Relaxed structures: CsLiZnF4

Hydrostatic pressure was applied to CsLiZnF4. The atoms and the lattice relaxed at each pressure.

CsLiZnF4 (P4/mmm), unstable to distortion according to a learned potential, relaxed in PBE+D3 (SIESTA):
{"group": "P4/mmm", "cell": {"a": 4.098, "c": 6.845}, "sites": [["Cs", "1d", 0.5, 0.5, 0.5], ["F", "2f", 0, 0.5, 0], ["F", "2g", 0, 0, 0.2873], ["Li", "1c", 0.5, 0.5, 0], ["Zn", "1a", 0, 0, 0]]}

CsLiZnF4 (P4/mmm), at 2 GPa, relaxed in r2SCAN (our DFT code):
{"group": "P4/mmm", "cell": {"a": 3.997, "c": 6.742}, "sites": [["Cs", "1d", 0.5, 0.5, 0.5], ["F", "2f", 0, 0.5, 0], ["F", "2g", 0, 0, 0.2876], ["Li", "1c", 0.5, 0.5, 0], ["Zn", "1a", 0, 0, 0]]}

CsLiZnF4 (P4/mmm), at 2 GPa, relaxed in PBE (our DFT code):
{"group": "P4/mmm", "cell": {"a": 4.062, "c": 6.909}, "sites": [["Cs", "1d", 0.5, 0.5, 0.5], ["F", "2f", 0, 0.5, 0], ["F", "2g", 0, 0, 0.2851], ["Li", "1c", 0.5, 0.5, 0], ["Zn", "1a", 0, 0, 0]]}

CsLiZnF4 (P4/mmm), at 2 GPa, relaxed in PBE+D3 (SIESTA):
{"group": "P4/mmm", "cell": {"a": 4.055, "c": 6.686}, "sites": [["Cs", "1d", 0.5, 0.5, 0.5], ["F", "2f", 0, 0.5, 0], ["F", "2g", 0, 0, 0.2925], ["Li", "1c", 0.5, 0.5, 0], ["Zn", "1a", 0, 0, 0]]}

CsLiZnF4 (P4/mmm), at 4 GPa, relaxed in r2SCAN (our DFT code):
{"group": "P4/mmm", "cell": {"a": 3.964, "c": 6.596}, "sites": [["Cs", "1d", 0.5, 0.5, 0.5], ["F", "2f", 0, 0.5, 0], ["F", "2g", 0, 0, 0.2924], ["Li", "1c", 0.5, 0.5, 0], ["Zn", "1a", 0, 0, 0]]}

CsLiZnF4 (P4/mmm), at 4 GPa, relaxed in PBE (our DFT code):
{"group": "P4/mmm", "cell": {"a": 4.022, "c": 6.736}, "sites": [["Cs", "1d", 0.5, 0.5, 0.5], ["F", "2f", 0, 0.5, 0], ["F", "2g", 0, 0, 0.2907], ["Li", "1c", 0.5, 0.5, 0], ["Zn", "1a", 0, 0, 0]]}

CsLiZnF4 (P4/mmm), at 4 GPa, relaxed in PBE+D3 (SIESTA):
{"group": "P4/mmm", "cell": {"a": 4.019, "c": 6.558}, "sites": [["Cs", "1d", 0.5, 0.5, 0.5], ["F", "2f", 0, 0.5, 0], ["F", "2g", 0, 0, 0.2964], ["Li", "1c", 0.5, 0.5, 0], ["Zn", "1a", 0, 0, 0]]}

CsLiZnF4 (P4/mmm), at 6 GPa, relaxed in r2SCAN (our DFT code):
{"group": "P4/mmm", "cell": {"a": 3.936, "c": 6.482}, "sites": [["Cs", "1d", 0.5, 0.5, 0.5], ["F", "2f", 0, 0.5, 0], ["F", "2g", 0, 0, 0.2961], ["Li", "1c", 0.5, 0.5, 0], ["Zn", "1a", 0, 0, 0]]}

CsLiZnF4 (P4/mmm), at 6 GPa, relaxed in PBE (our DFT code):
{"group": "P4/mmm", "cell": {"a": 3.989, "c": 6.601}, "sites": [["Cs", "1d", 0.5, 0.5, 0.5], ["F", "2f", 0, 0.5, 0], ["F", "2g", 0, 0, 0.2951], ["Li", "1c", 0.5, 0.5, 0], ["Zn", "1a", 0, 0, 0]]}

CsLiZnF4 (P4/mmm), at 6 GPa, relaxed in PBE+D3 (SIESTA):
{"group": "P4/mmm", "cell": {"a": 3.984, "c": 6.46}, "sites": [["Cs", "1d", 0.5, 0.5, 0.5], ["F", "2f", 0, 0.5, 0], ["F", "2g", 0, 0, 0.2995], ["Li", "1c", 0.5, 0.5, 0], ["Zn", "1a", 0, 0, 0]]}

CsLiZnF4 (P4/mmm), at 8 GPa, relaxed in r2SCAN (our DFT code):
{"group": "P4/mmm", "cell": {"a": 3.91, "c": 6.389}, "sites": [["Cs", "1d", 0.5, 0.5, 0.5], ["F", "2f", 0, 0.5, 0], ["F", "2g", 0, 0, 0.299], ["Li", "1c", 0.5, 0.5, 0], ["Zn", "1a", 0, 0, 0]]}

CsLiZnF4 (P4/mmm), at 8 GPa, relaxed in PBE (our DFT code):
{"group": "P4/mmm", "cell": {"a": 3.96, "c": 6.494}, "sites": [["Cs", "1d", 0.5, 0.5, 0.5], ["F", "2f", 0, 0.5, 0], ["F", "2g", 0, 0, 0.2984], ["Li", "1c", 0.5, 0.5, 0], ["Zn", "1a", 0, 0, 0]]}

CsLiZnF4 (P4/mmm), at 8 GPa, relaxed in PBE+D3 (SIESTA):
{"group": "P4/mmm", "cell": {"a": 3.959, "c": 6.372}, "sites": [["Cs", "1d", 0.5, 0.5, 0.5], ["F", "2f", 0, 0.5, 0], ["F", "2g", 0, 0, 0.3022], ["Li", "1c", 0.5, 0.5, 0], ["Zn", "1a", 0, 0, 0]]}
